Relaxed point defects in BiVO4 (I41/amd)

Each is one defect in a periodic cell, named by the atoms that it adds and removes. Nearby atoms may have rearranged, and its site needn't be the most stable one. Unless it was free, the lattice is the bulk crystal's, which may come from another functional.

One O vacancy (Bi8O31V8, charge +2), loosely relaxed in r2SCAN:
47
Lattice="0 7.3033 -6.4414 7.3033 0 -6.4414 -7.3033 0 -6.4414" pbc="T T T"
O 1.163 5.524 -16.398
V -0.148 5.446 -15.326
O -3.841 6.685 -14.8
O 3.478 6.711 -14.773
O -0.081 4.103 -14.241
O -0.2 6.754 -14.164
Bi 0.137 1.836 -13.823
V -3.789 5.367 -13.709
V 3.468 5.394 -13.674
O -5.138 5.266 -12.614
O -2.458 5.446 -12.588
O 2.12 5.429 -12.582
O 4.79 5.423 -12.548
Bi -0.162 5.505 -12.225
O 0.22 2.803 -11.786
O -3.481 3.063 -10.98
O 3.754 3.068 -11.032
Bi -3.75 5.407 -10.487
Bi 3.635 5.385 -10.516
V 0.396 2.829 -10.116
O 5.835 5.392 -9.982
O 0.931 4.607 -9.854
O -1.545 5.657 -9.828
O 1.524 1.803 -9.375
O -1.042 2.35 -9.377
Bi -3.549 1.786 -8.855
Bi 3.762 1.704 -8.804
V -0.271 5.387 -8.749
O 3.627 4.043 -8.355
O -3.801 4.061 -8.325
O 0.153 6.74 -7.83
O -0.476 4.183 -7.539
Bi 0.066 1.715 -7.187
O -4.828 1.725 -6.804
O 5.166 1.686 -6.753
O -2.169 1.659 -6.724
O 2.495 1.729 -6.712
V -3.54 1.715 -5.649
V 3.841 1.725 -5.629
Bi -0.073 5.3 -5.633
O 0.159 0.422 -5.156
O 0.121 3.131 -5.159
O -3.608 0.401 -4.539
O 3.838 0.409 -4.513
V 0.165 1.776 -4.067
O -1.147 1.769 -2.995
O 1.495 1.825 -2.986

One O vacancy (Bi8O31V8, charge +1, atomic moments summing to 0.9 μB), loosely relaxed in r2SCAN:
47
Lattice="0 7.3033 -6.4414 7.3033 0 -6.4414 -7.3033 0 -6.4414" pbc="T T T"
O 1.176 5.533 -16.407
V -0.144 5.452 -15.352
O -3.844 6.683 -14.792
O 3.494 6.7 -14.784
O -0.078 4.108 -14.273
O -0.192 6.747 -14.191
Bi 0.119 1.875 -13.812
V -3.778 5.369 -13.709
V 3.493 5.383 -13.693
O -5.124 5.25 -12.612
O 2.147 5.414 -12.608
O 4.814 5.392 -12.569
O -2.454 5.461 -12.591
Bi -0.133 5.49 -12.227
O 0.026 2.976 -11.82
O -3.442 3.059 -10.964
O 3.762 3.07 -10.996
Bi -3.757 5.402 -10.503
Bi 3.631 5.376 -10.505
V 0.308 2.872 -10.119
O 5.826 5.407 -9.989
O 1.014 4.706 -9.938
O -1.527 5.569 -9.867
O -1.11 2.147 -9.281
O 1.504 1.928 -9.241
Bi -3.451 1.807 -8.876
Bi 3.7 1.73 -8.797
V -0.218 5.353 -8.817
O 3.657 4.048 -8.354
O -3.776 4.052 -8.344
O 0.124 6.707 -7.837
O -0.367 4.133 -7.572
Bi 0.024 1.722 -7.255
O -2.211 1.643 -6.705
O 2.52 1.718 -6.671
O 5.175 1.673 -6.748
O -4.87 1.767 -6.735
Bi -0.072 5.269 -5.695
V -3.57 1.719 -5.624
V 3.868 1.714 -5.615
O 0.083 3.137 -5.15
O 0.175 0.399 -5.091
O -3.663 0.395 -4.522
O 3.88 0.393 -4.504
V 0.161 1.78 -4.052
O -1.154 1.761 -2.975
O 1.496 1.854 -2.981

One V vacancy (Bi8O32V7, charge -5), relaxed in r2SCAN:
47
Lattice="0 7.3033 -6.4414 7.3033 0 -6.4414 -7.3033 0 -6.4414" pbc="T T T"
O -1.372 5.487 -16.451
O 1.375 5.481 -16.456
V 0.002 5.496 -15.4
O -3.627 6.795 -14.774
O 3.614 6.794 -14.775
O 0.005 4.223 -14.301
O 0.003 6.814 -14.332
V -3.651 5.48 -13.684
V 3.653 5.479 -13.685
Bi -0.003 1.826 -13.151
O -2.335 5.444 -12.595
O 2.338 5.45 -12.594
O -4.965 5.511 -12.594
O 4.969 5.504 -12.597
Bi 0 5.375 -12.118
O 0.001 0.325 -11.668
O -0.008 3.325 -11.667
O -3.654 3.199 -10.922
O 3.649 3.2 -10.922
Bi -3.65 5.48 -10.466
Bi 3.653 5.479 -10.466
O -1.373 5.477 -10.007
O 1.375 5.469 -10.014
O -1.5 1.828 -9.272
O 1.494 1.822 -9.274
V 0.004 5.456 -8.957
Bi -3.548 1.83 -8.817
Bi 3.543 1.827 -8.817
O -3.618 4.166 -8.335
O 3.624 4.165 -8.334
O 0.007 4.138 -7.888
O 0.009 6.73 -7.861
Bi -0.002 1.824 -7.785
O -4.988 1.833 -6.602
O -2.395 1.833 -6.638
O 2.39 1.832 -6.64
O 4.983 1.825 -6.602
Bi 0.003 5.58 -5.677
V -3.666 1.829 -5.539
V 3.661 1.828 -5.539
O -0.005 0.448 -5.043
O -0.009 3.208 -5.034
O -3.649 0.455 -4.486
O 3.653 0.455 -4.484
V -0.003 1.825 -4.017
O -1.381 1.822 -2.994
O 1.382 1.821 -3.005

One V vacancy (Bi8O32V7, charge -4, atomic moments summing to 0.9 μB), loosely relaxed in r2SCAN:
47
Lattice="0 7.3033 -6.4414 7.3033 0 -6.4414 -7.3033 0 -6.4414" pbc="T T T"
O -1.36 5.482 -16.439
O 1.364 5.476 -16.442
V 0.002 5.494 -15.371
O -3.627 6.796 -14.778
O 3.621 6.799 -14.778
O 0.006 4.213 -14.277
O -0.003 6.813 -14.293
V -3.649 5.479 -13.685
V 3.653 5.481 -13.685
Bi -0.003 1.823 -13.161
O -4.967 5.505 -12.593
O -2.33 5.451 -12.595
O 2.335 5.454 -12.593
O 4.971 5.504 -12.595
Bi -0.001 5.402 -12.093
O 0.018 0.347 -11.667
O -0.022 3.304 -11.664
O -3.656 3.189 -10.935
O 3.653 3.189 -10.933
Bi -3.65 5.48 -10.468
Bi 3.653 5.479 -10.468
O -1.361 5.481 -9.996
O 1.364 5.476 -10.003
O -1.477 1.844 -9.273
O 1.473 1.81 -9.276
V 0.004 5.457 -8.931
Bi -3.566 1.832 -8.84
Bi 3.568 1.826 -8.842
O -3.623 4.165 -8.338
O 3.628 4.163 -8.338
O 0.013 4.138 -7.853
Bi -0.004 1.825 -7.776
O 0.007 6.74 -7.839
O -2.386 1.831 -6.658
O 2.38 1.833 -6.66
O -4.99 1.84 -6.639
O 4.983 1.819 -6.64
Bi 0.005 5.559 -5.652
V -3.668 1.83 -5.565
V 3.66 1.828 -5.564
O -0.014 0.458 -5.065
O -0.008 3.194 -5.05
O -3.648 0.466 -4.497
O 3.649 0.466 -4.495
V -0.006 1.822 -4.017
O -1.373 1.813 -2.972
O 1.369 1.822 -2.988

One interstitial O atom (Bi8O33V8, charge -2), loosely relaxed in r2SCAN:
49
Lattice="0 7.3033 -6.4414 7.3033 0 -6.4414 -7.3033 0 -6.4414" pbc="T T T"
O -1.284 5.556 -16.377
O 1.493 6.18 -16.09
V 0.132 5.443 -15.342
O -3.716 6.753 -14.777
O 3.813 6.806 -14.723
O 0.186 4.203 -14.067
O -0.192 6.716 -14.118
Bi 0.022 1.809 -13.712
V -3.677 5.419 -13.671
V 3.662 5.467 -13.661
O -2.342 5.412 -12.61
O 4.962 5.375 -12.554
O 2.336 5.572 -12.569
O -4.976 5.389 -12.549
Bi -0.02 5.523 -12.145
O -0.032 0.592 -11.612
O -0.044 3.237 -11.561
O -3.672 3.098 -10.994
O 3.656 3.106 -11.024
V -0.016 1.88 -10.501
Bi -3.75 5.457 -10.403
Bi 3.637 5.473 -10.442
O -6.546 3.931 -10.226
O -1.372 5.513 -9.96
O 1.348 5.536 -9.968
O -1.364 1.827 -9.422
O 1.359 1.88 -9.448
Bi -3.728 1.762 -8.9
Bi 3.582 1.811 -8.875
V -0.014 5.535 -8.89
O -3.731 4.135 -8.321
O 3.627 4.1 -8.347
O 0.028 4.184 -7.838
O -0.055 6.855 -7.814
Bi -0.112 1.745 -7.211
O -2.419 1.626 -6.83
O 2.317 1.821 -6.77
O -5.019 1.768 -6.682
O 4.957 1.819 -6.737
V 3.636 1.787 -5.658
V -3.66 1.749 -5.644
O -0.618 3.088 -5.516
Bi -0.052 5.182 -5.55
O 0.118 0.774 -5.111
O -3.625 0.437 -4.525
O 3.649 0.451 -4.546
V 0.041 2.182 -3.997
O -1.3 2.03 -2.942
O 1.315 1.657 -2.839

One interstitial V atom (Bi8O32V9, charge +5), loosely relaxed in r2SCAN:
49
Lattice="0 7.3033 -6.4414 7.3033 0 -6.4414 -7.3033 0 -6.4414" pbc="T T T"
O 1.435 6.178 -16.492
O -1.243 5.461 -16.438
V 0.047 5.608 -15.356
O -3.441 6.816 -14.803
O 3.779 6.805 -14.731
O 0.247 4.221 -14.406
O -0.205 6.817 -14.194
Bi -0.056 1.883 -13.864
V 3.585 5.485 -13.671
V -3.695 5.608 -13.642
O -2.413 5.448 -12.55
O 2.29 5.606 -12.565
O 4.886 5.32 -12.535
O -5.085 6.175 -12.509
Bi 0.03 5.535 -12.115
O 0.034 0.489 -11.664
O -0.152 3.2 -11.643
V 1.827 0.101 -11.283
O -3.674 3.109 -10.952
O 3.81 3.194 -10.898
V -0.118 1.923 -10.563
Bi 3.626 5.534 -10.438
Bi -3.337 5.244 -10.286
O -1.232 5.336 -10.016
O 1.365 5.608 -9.985
O 1.445 1.604 -9.889
O -1.308 1.932 -9.349
Bi -3.601 1.795 -8.958
V 0.071 5.49 -8.88
Bi 3.709 1.887 -8.689
O -3.755 4.131 -8.326
O 3.404 4.221 -8.15
O 0.108 4.134 -7.786
O -0.127 6.807 -7.813
Bi -0.041 1.794 -7.151
O -2.338 1.917 -6.752
O 4.985 1.876 -6.754
O 2.324 1.749 -6.739
O -5.094 1.603 -6.209
Bi -0.309 5.243 -5.825
V 3.653 1.801 -5.648
V -3.526 1.92 -5.541
O 0.017 3.108 -5.157
O -0.077 0.495 -5.139
O 3.757 0.497 -4.531
O -3.687 0.484 -4.442
V 0.008 1.799 -4.019
O 1.335 1.74 -2.928
O -1.327 1.86 -2.917

One interstitial V atom (Bi8O32V9, charge +4, atomic moments summing to 0.9 μB), loosely relaxed in r2SCAN:
49
Lattice="0 7.3033 -6.4414 7.3033 0 -6.4414 -7.3033 0 -6.4414" pbc="T T T"
O 1.378 6.064 -16.502
O -1.273 5.427 -16.439
V 0.04 5.6 -15.366
O -3.447 6.819 -14.793
O 3.767 6.822 -14.737
O 0.255 4.218 -14.393
O -0.206 6.823 -14.2
Bi -0.046 1.889 -13.845
V 3.598 5.496 -13.676
V -3.692 5.596 -13.627
O -2.378 5.41 -12.555
O 2.297 5.603 -12.574
O 4.904 5.349 -12.543
O -5.027 6.06 -12.491
Bi 0.021 5.534 -12.13
O 0.006 0.518 -11.647
O -0.108 3.211 -11.63
V 1.83 0.13 -11.274
O -3.679 3.11 -10.955
O 3.768 3.206 -10.914
V -0.11 1.93 -10.543
Bi 3.634 5.53 -10.423
Bi -3.38 5.258 -10.323
O -1.251 5.361 -10.007
O 1.356 5.606 -9.977
O 1.423 1.587 -9.816
O -1.326 1.941 -9.35
Bi -3.605 1.786 -8.94
V 0.056 5.501 -8.876
Bi 3.702 1.894 -8.706
O -3.742 4.142 -8.333
O 3.394 4.215 -8.163
O 0.093 4.146 -7.779
O -0.118 6.824 -7.809
Bi -0.036 1.789 -7.169
O -2.319 1.929 -6.759
O 4.986 1.885 -6.753
O 2.328 1.747 -6.736
O -5.069 1.587 -6.283
Bi -0.269 5.264 -5.789
V 3.655 1.802 -5.647
V -3.533 1.927 -5.564
O 0.028 3.114 -5.155
O -0.084 0.504 -5.143
O -3.653 0.515 -4.461
O 3.757 0.5 -4.526
V 0.005 1.806 -4.02
O 1.332 1.74 -2.931
O -1.326 1.875 -2.916

One interstitial Bi atom (Bi9O32V8, charge +5), loosely relaxed in r2SCAN:
49
Lattice="0 7.3033 -6.4414 7.3033 0 -6.4414 -7.3033 0 -6.4414" pbc="T T T"
Bi 1.914 7.253 -16.991
O 1.007 5.252 -16.377
V -0.366 5.368 -15.356
O 3.318 6.797 -14.984
O -3.628 6.644 -14.928
O -0.167 6.753 -14.382
O -0.29 4.112 -14.214
V 3.592 5.541 -13.812
Bi 0.028 1.836 -13.723
V -3.713 5.495 -13.585
O 5.066 5.72 -13.05
O -2.311 5.423 -12.562
O 2.482 5.449 -12.434
O -4.991 5.738 -12.433
Bi 0.017 5.497 -12.174
O -0.195 3.267 -11.633
O -0.099 0.577 -11.455
O -3.562 2.939 -10.919
O 3.745 3.454 -10.745
V -0.211 2.027 -10.467
Bi -3.218 5.012 -10.464
Bi 3.532 5.57 -10.453
O 5.654 5.378 -10.193
O -1.153 5.41 -10.008
O 1.483 5.399 -10.003
O 1.251 1.886 -9.503
O -1.438 2.02 -9.294
V 0.155 5.453 -8.862
Bi -3.663 1.787 -8.755
Bi 3.889 1.988 -8.724
O -3.658 4.122 -8.377
O 3.428 4.054 -7.977
O 0.102 4.13 -7.761
O 0.144 6.782 -7.832
Bi 0.004 1.795 -7.212
O 2.364 1.672 -6.658
O 5.014 1.707 -6.742
O -2.26 2.164 -6.749
O -4.905 1.887 -6.487
Bi -0.208 5.244 -5.773
V 3.694 1.637 -5.632
V -3.491 2.178 -5.577
O -0.01 3.086 -5.181
O 0.016 0.468 -5.123
O -3.293 0.812 -4.563
O 3.743 0.308 -4.5
V 0.045 1.791 -4.023
O -1.243 1.848 -2.854
O 1.371 1.808 -2.93

One interstitial Bi atom (Bi9O32V8, charge +3), loosely relaxed in r2SCAN:
49
Lattice="0 7.3033 -6.4414 7.3033 0 -6.4414 -7.3033 0 -6.4414" pbc="T T T"
O 1.315 5.587 -16.358
V -0.07 5.476 -15.323
O 3.693 6.817 -14.81
O -3.451 6.813 -14.732
O -0.203 6.825 -14.27
O 0.052 4.174 -14.214
Bi -0.096 1.933 -13.762
V -3.6 5.475 -13.671
V 3.566 5.505 -13.729
O 4.884 5.378 -12.605
O -4.987 5.616 -12.639
O 2.273 5.589 -12.622
O -2.313 5.296 -12.54
Bi 0.007 5.536 -12.117
O -0.087 3.29 -11.638
O -0.36 0.655 -11.527
Bi 1.839 0.072 -11.252
O -3.702 3.103 -10.949
O 3.758 3.274 -10.908
V -0.243 2.051 -10.484
Bi -3.335 5.18 -10.361
Bi 3.634 5.529 -10.441
O 5.946 5.315 -10.014
O -1.242 5.379 -9.951
O 1.368 5.607 -9.927
O 1.244 1.738 -9.617
O -1.461 2.159 -9.317
Bi -3.672 1.773 -8.861
Bi 3.77 1.94 -8.786
V 0.074 5.514 -8.825
O -3.74 4.138 -8.37
O 3.58 4.167 -8.333
O 0.089 4.149 -7.743
O -0.071 6.827 -7.744
Bi 0.04 1.783 -7.244
O 4.974 1.934 -6.789
O -2.181 2.145 -6.811
O 2.343 1.751 -6.736
O -4.881 1.714 -6.471
Bi -0.317 5.201 -5.753
V 3.661 1.806 -5.652
V -3.385 2.037 -5.625
O 0.061 3.118 -5.158
O -0.078 0.531 -5.135
O -3.244 0.65 -4.582
O 3.756 0.515 -4.535
V 0.008 1.821 -4.015
O 1.325 1.754 -2.928
O -1.302 1.938 -2.874

O in place of one V atom (Bi8O33V7, charge +1), loosely relaxed in r2SCAN:
48
Lattice="0 7.3033 -6.4414 7.3033 0 -6.4414 -7.3033 0 -6.4414" pbc="T T T"
O -1.33 5.486 -16.397
O 1.327 5.536 -16.44
V 0.016 5.509 -15.328
O -3.736 6.715 -14.776
O 3.74 6.902 -14.825
O 0.047 4.154 -14.259
O 0.01 6.825 -14.211
V -3.64 5.359 -13.716
V 3.659 5.546 -13.713
Bi -0.071 1.991 -13.558
O -4.96 5.291 -12.62
O 4.984 5.438 -12.625
O -2.329 5.458 -12.616
O 2.343 5.58 -12.62
Bi -0.007 5.441 -12.043
O -0.183 3.254 -11.742
O -0.513 0.709 -11.521
O -3.485 3.127 -10.887
O 3.73 3.116 -10.944
O -0.16 1.664 -10.604
Bi -3.626 5.462 -10.467
Bi 3.67 5.471 -10.477
O -1.324 5.51 -9.957
O 1.323 5.482 -9.974
O -1.03 1.735 -9.602
O 5.872 1.877 -9.351
O 1.81 1.809 -8.982
Bi 3.817 1.8 -8.949
Bi -3.825 1.798 -8.797
V 0.01 5.494 -8.85
O 3.751 4.016 -8.399
O -3.726 4.197 -8.344
O 0.015 6.801 -7.761
O 0.02 4.161 -7.722
Bi 0.232 1.799 -7.397
O 4.775 1.816 -6.944
O -2.363 1.815 -6.772
O -5.005 1.814 -6.733
O 2.157 1.862 -6.263
V -3.636 1.815 -5.651
Bi 0.001 5.356 -5.689
V 3.657 1.815 -5.54
O -0.086 0.529 -5.097
O -0.089 3.188 -5.123
O -3.563 0.513 -4.483
O 3.728 0.478 -4.467
V -0.057 1.849 -4.057
O 1.3 1.861 -2.997

O in place of one V atom (Bi8O33V7, charge +3), loosely relaxed in r2SCAN:
48
Lattice="0 7.3033 -6.4414 7.3033 0 -6.4414 -7.3033 0 -6.4414" pbc="T T T"
O -1.317 5.613 -16.464
O 1.319 5.715 -16.529
V 0.036 5.519 -15.414
O -3.716 6.74 -14.755
O 3.72 6.905 -14.79
O 0.099 3.992 -14.725
O 0.06 6.629 -13.998
V -3.551 5.395 -13.691
V 3.579 5.564 -13.686
Bi -0.017 2.123 -13.616
O -4.888 5.289 -12.624
O 4.925 5.417 -12.62
O -2.211 5.554 -12.586
O 2.245 5.63 -12.552
O -0.034 3.591 -11.981
Bi 0.021 5.62 -12.017
O -0.731 0.717 -11.485
O -3.396 3.133 -10.858
O 3.735 3.128 -10.905
O -0.447 1.469 -10.474
Bi -3.627 5.487 -10.467
Bi 3.674 5.489 -10.468
O 1.297 5.561 -10.067
O -1.309 5.54 -10.028
O -1.15 1.229 -9.408
O 1.765 1.801 -8.955
Bi 3.791 1.82 -8.923
V 0.008 5.478 -8.891
Bi -3.804 1.787 -8.744
O 3.823 4.065 -8.388
O -3.82 4.23 -8.317
O 0.026 4.122 -7.759
O 0.009 6.75 -7.779
Bi 0.301 1.816 -7.321
O 4.803 1.86 -6.942
O -5.009 1.836 -6.736
O -2.371 1.827 -6.735
O 2.166 1.917 -6.205
Bi -0.011 5.313 -5.756
V -3.646 1.834 -5.622
V 3.693 1.848 -5.526
O -0.067 0.414 -5.127
O -0.069 3.117 -5.083
O 3.772 0.502 -4.459
O -3.572 0.534 -4.445
V -0.044 1.778 -4.026
O 1.297 1.75 -2.979
O -1.407 1.773 -2.921

O in place of one V atom (Bi8O33V7, charge -1), loosely relaxed in r2SCAN:
48
Lattice="0 7.3033 -6.4414 7.3033 0 -6.4414 -7.3033 0 -6.4414" pbc="T T T"
O 1.294 5.603 -16.453
O -1.376 5.486 -16.421
V -0.027 5.542 -15.355
O -3.76 6.78 -14.779
O 3.639 6.768 -14.78
O 0.035 4.179 -14.332
O -0.053 6.83 -14.218
V -3.696 5.444 -13.695
V 3.612 5.44 -13.69
Bi -0.035 2.065 -13.511
O -5.016 5.373 -12.596
O 4.947 5.392 -12.605
O -2.369 5.483 -12.601
O 2.296 5.467 -12.59
Bi -0.045 5.468 -12.03
O -0.136 3.376 -11.805
O -0.309 0.641 -11.417
O 3.681 3.134 -10.979
O -3.494 3.133 -10.922
O -0.219 1.597 -10.469
Bi -3.648 5.484 -10.472
Bi 3.621 5.454 -10.473
O -1.369 5.547 -9.958
O 1.302 5.484 -9.956
O -1.175 1.479 -9.534
O -5.853 1.939 -9.368
O 1.553 1.693 -9.129
Bi 3.646 1.788 -8.904
V -0.027 5.517 -8.851
Bi -3.779 1.8 -8.811
O 3.657 4.13 -8.354
O -3.74 4.117 -8.346
O -0.037 4.173 -7.75
O 0.002 6.807 -7.763
Bi 0.245 1.788 -7.423
O -4.946 1.811 -6.746
O -2.314 1.808 -6.729
O 5.012 1.773 -6.723
O 2.362 1.9 -6.6
Bi -0.033 5.34 -5.682
V -3.606 1.803 -5.643
V 3.727 1.817 -5.582
O 0.087 0.588 -5.069
O 0.082 3.266 -5.122
O -3.602 0.463 -4.534
O 3.654 0.464 -4.522
V 0.092 1.913 -4.022
O -1.234 1.875 -2.976

O in place of one V atom (Bi8O33V7, charge -3), loosely relaxed in r2SCAN:
48
Lattice="0 7.3033 -6.4414 7.3033 0 -6.4414 -7.3033 0 -6.4414" pbc="T T T"
O 1.347 5.645 -16.456
O -1.37 5.548 -16.434
V 0.006 5.543 -15.372
O -3.705 6.768 -14.765
O 3.659 6.769 -14.768
O 0.038 4.124 -14.507
O 0.052 6.747 -14.132
V -3.673 5.436 -13.675
V 3.636 5.45 -13.674
Bi 0.024 1.996 -13.365
O -4.983 5.415 -12.576
O -2.339 5.423 -12.599
O 4.973 5.389 -12.591
O 2.333 5.521 -12.563
Bi 0.02 5.5 -12.006
O 0.204 3.449 -11.892
O -0.344 0.596 -11.493
O 3.67 3.136 -11
O -3.533 3.149 -10.901
O -1.088 1.619 -10.673
Bi -3.646 5.473 -10.457
Bi 3.635 5.453 -10.461
O -1.363 5.519 -9.905
O 1.336 5.543 -9.921
O -1.347 1.213 -9.33
O 1.521 1.763 -9.215
Bi 3.584 1.812 -8.878
Bi -3.707 1.743 -8.828
V -0.006 5.515 -8.826
O 3.633 4.138 -8.356
O -3.739 4.127 -8.318
O -0.012 4.176 -7.754
O 0.011 6.806 -7.733
Bi 0.209 1.763 -7.609
O -4.92 1.69 -6.711
O -2.305 1.832 -6.745
O 5.02 1.857 -6.728
O 2.429 1.883 -6.612
V -3.581 1.782 -5.632
V 3.769 1.82 -5.565
Bi -0.06 5.498 -5.603
O 0.104 0.665 -5.134
O 0.061 3.374 -5.034
O -3.53 0.435 -4.543
O 3.639 0.441 -4.512
V 0.089 1.954 -4.031
O -1.255 1.857 -3.013
O 1.452 1.868 -2.954

O in place of one V atom (Bi8O33V7, charge -5), loosely relaxed in r2SCAN:
48
Lattice="0 7.3033 -6.4414 7.3033 0 -6.4414 -7.3033 0 -6.4414" pbc="T T T"
O 1.304 5.494 -16.444
V -0.077 5.583 -15.412
O -3.771 6.779 -14.788
O 3.485 6.814 -14.768
O -0.101 6.931 -14.38
O -0.105 4.312 -14.299
V -3.707 5.454 -13.709
V 3.575 5.486 -13.698
Bi 0.138 1.829 -13.181
O 2.258 5.339 -12.615
O -5.024 5.38 -12.617
O -2.397 5.472 -12.609
O 4.903 5.534 -12.628
Bi -0.04 5.34 -12.125
O 0.365 0.332 -11.748
O 0.045 3.322 -11.704
O -3.552 3.157 -10.892
O 3.845 3.169 -10.942
Bi -3.692 5.435 -10.485
Bi 3.601 5.462 -10.503
O 5.886 5.516 -10.06
O -1.819 1.211 -10.018
O 1.308 5.43 -10.002
O -1.427 5.508 -10.025
O -5.781 1.891 -9.376
O 1.613 1.881 -9.192
O -1.288 2.353 -9.217
V -0.062 5.445 -8.955
Bi -3.554 1.846 -8.804
Bi 3.653 1.818 -8.8
O -3.657 4.197 -8.375
O 3.679 4.155 -8.368
O -0.049 6.753 -7.902
O -0.041 4.169 -7.822
Bi 0.233 1.89 -7.606
O 2.604 2.016 -6.665
O 5.148 1.621 -6.586
O -2.227 1.703 -6.644
O -4.827 1.913 -6.622
Bi -0.001 5.621 -5.684
V -3.508 1.798 -5.548
V 3.833 1.761 -5.505
O 0.259 0.503 -5.104
O 0.177 3.205 -5.096
O 3.377 0.317 -4.697
O -3.591 0.432 -4.489
V 0.183 1.846 -4.047
O -1.223 1.799 -3.094

O in place of one V atom (Bi8O33V7, charge +2, atomic moments summing to 0.9 μB), loosely relaxed in r2SCAN:
48
Lattice="0 7.3033 -6.4414 7.3033 0 -6.4414 -7.3033 0 -6.4414" pbc="T T T"
O -1.332 5.547 -16.46
O 1.312 5.689 -16.512
V 0.019 5.503 -15.398
O -3.701 6.728 -14.76
O 3.709 6.897 -14.798
O 0.101 4.007 -14.661
O 0.022 6.631 -13.997
V -3.562 5.389 -13.688
V 3.572 5.561 -13.69
Bi -0.025 2.069 -13.541
O -4.898 5.31 -12.621
O 4.912 5.427 -12.617
O -2.226 5.537 -12.579
O 2.233 5.616 -12.566
Bi 0.011 5.641 -12.014
O -0.061 3.615 -11.947
O -0.596 0.734 -11.526
O -3.426 3.134 -10.869
O 3.737 3.115 -10.91
O -0.316 1.539 -10.473
Bi -3.639 5.48 -10.465
Bi 3.668 5.488 -10.467
O -1.315 5.564 -10.017
O 1.286 5.567 -10.048
O -1.113 1.301 -9.392
O 1.79 1.767 -8.976
Bi 3.815 1.822 -8.934
V -0.004 5.492 -8.87
Bi -3.75 1.775 -8.794
O 3.799 4.052 -8.372
O -3.805 4.226 -8.316
O 0.005 4.131 -7.771
O 0.002 6.772 -7.759
Bi 0.236 1.803 -7.398
O 4.793 1.832 -6.943
O -2.359 1.818 -6.752
O -4.998 1.821 -6.724
O 2.172 1.928 -6.255
Bi -0.037 5.363 -5.715
V -3.635 1.819 -5.632
V 3.673 1.838 -5.536
O -0.072 0.425 -5.14
O -0.077 3.134 -5.073
O -3.561 0.515 -4.467
O 3.712 0.486 -4.47
V -0.037 1.789 -4.03
O 1.308 1.758 -2.995
O -1.395 1.768 -2.909

O in place of one V atom (Bi8O33V7, charge +4, atomic moments summing to 0.9 μB), loosely relaxed in r2SCAN:
48
Lattice="0 7.3033 -6.4414 7.3033 0 -6.4414 -7.3033 0 -6.4414" pbc="T T T"
O -1.296 5.598 -16.469
O 1.36 5.71 -16.545
V 0.061 5.51 -15.422
O -3.702 6.749 -14.768
O 3.728 6.925 -14.786
O 0.131 3.999 -14.711
O 0.069 6.624 -14.017
V -3.535 5.412 -13.689
V 3.593 5.579 -13.689
Bi -0.021 2.114 -13.622
O -4.863 5.308 -12.596
O 4.929 5.423 -12.609
O -2.192 5.564 -12.588
O 2.257 5.631 -12.562
O -0.022 3.591 -11.981
Bi 0.038 5.619 -12.042
O -0.732 0.715 -11.484
O 3.726 3.097 -10.876
O -3.413 3.177 -10.847
O -0.451 1.462 -10.476
Bi -3.632 5.487 -10.468
Bi 3.681 5.492 -10.471
O 1.272 5.555 -10.08
O -1.345 5.527 -10.029
O -1.15 1.224 -9.416
O 1.763 1.805 -8.948
Bi 3.793 1.842 -8.903
V -0.019 5.462 -8.894
Bi -3.826 1.796 -8.732
O 3.829 4.081 -8.382
O -3.806 4.257 -8.351
O 0.035 4.108 -7.761
O -0.004 6.731 -7.786
Bi 0.277 1.806 -7.31
O 4.797 1.88 -6.924
O -5.015 1.841 -6.731
O -2.382 1.823 -6.72
O 2.173 1.942 -6.231
Bi -0.005 5.29 -5.769
V -3.657 1.805 -5.613
V 3.681 1.875 -5.52
O -0.07 0.402 -5.134
O -0.072 3.097 -5.088
O 3.755 0.523 -4.457
O -3.595 0.493 -4.447
V -0.058 1.762 -4.023
O 1.281 1.743 -2.97
O -1.418 1.765 -2.914

O in place of one V atom (Bi8O33V7, charge -2, atomic moments summing to 0.9 μB), loosely relaxed in r2SCAN:
48
Lattice="0 7.3033 -6.4414 7.3033 0 -6.4414 -7.3033 0 -6.4414" pbc="T T T"
O 1.342 5.603 -16.468
O -1.355 5.573 -16.438
V 0.012 5.571 -15.376
O -3.718 6.77 -14.77
O 3.633 6.756 -14.775
O 0.023 4.172 -14.434
O 0.082 6.794 -14.169
V -3.676 5.431 -13.688
V 3.635 5.439 -13.679
Bi 0.013 2.086 -13.488
O -4.994 5.381 -12.591
O -2.349 5.428 -12.605
O 4.977 5.393 -12.602
O 2.333 5.482 -12.567
Bi 0.014 5.459 -12.018
O 0.125 3.392 -11.86
O -0.192 0.678 -11.295
O 3.661 3.128 -10.995
O -3.505 3.126 -10.902
O -1.045 1.54 -10.67
Bi 3.638 5.448 -10.463
Bi -3.633 5.469 -10.465
O -1.358 5.522 -9.923
O 1.335 5.529 -9.935
O -1.299 1.244 -9.362
O -5.865 1.931 -9.37
O 1.495 1.796 -9.18
Bi 3.564 1.8 -8.903
Bi -3.766 1.773 -8.798
V -0.004 5.537 -8.838
O 3.651 4.131 -8.364
O -3.733 4.11 -8.322
O 0.014 6.828 -7.758
O -0.005 4.202 -7.736
Bi 0.263 1.782 -7.497
O -4.952 1.736 -6.736
O -2.332 1.81 -6.732
O 5.025 1.794 -6.687
O 2.387 1.899 -6.62
Bi -0.024 5.386 -5.669
V -3.613 1.782 -5.635
V 3.736 1.811 -5.574
O 0.129 0.641 -5.097
O 0.075 3.328 -5.115
O -3.59 0.435 -4.544
O 3.648 0.444 -4.523
V 0.09 1.949 -4.036
O -1.244 1.901 -3.018
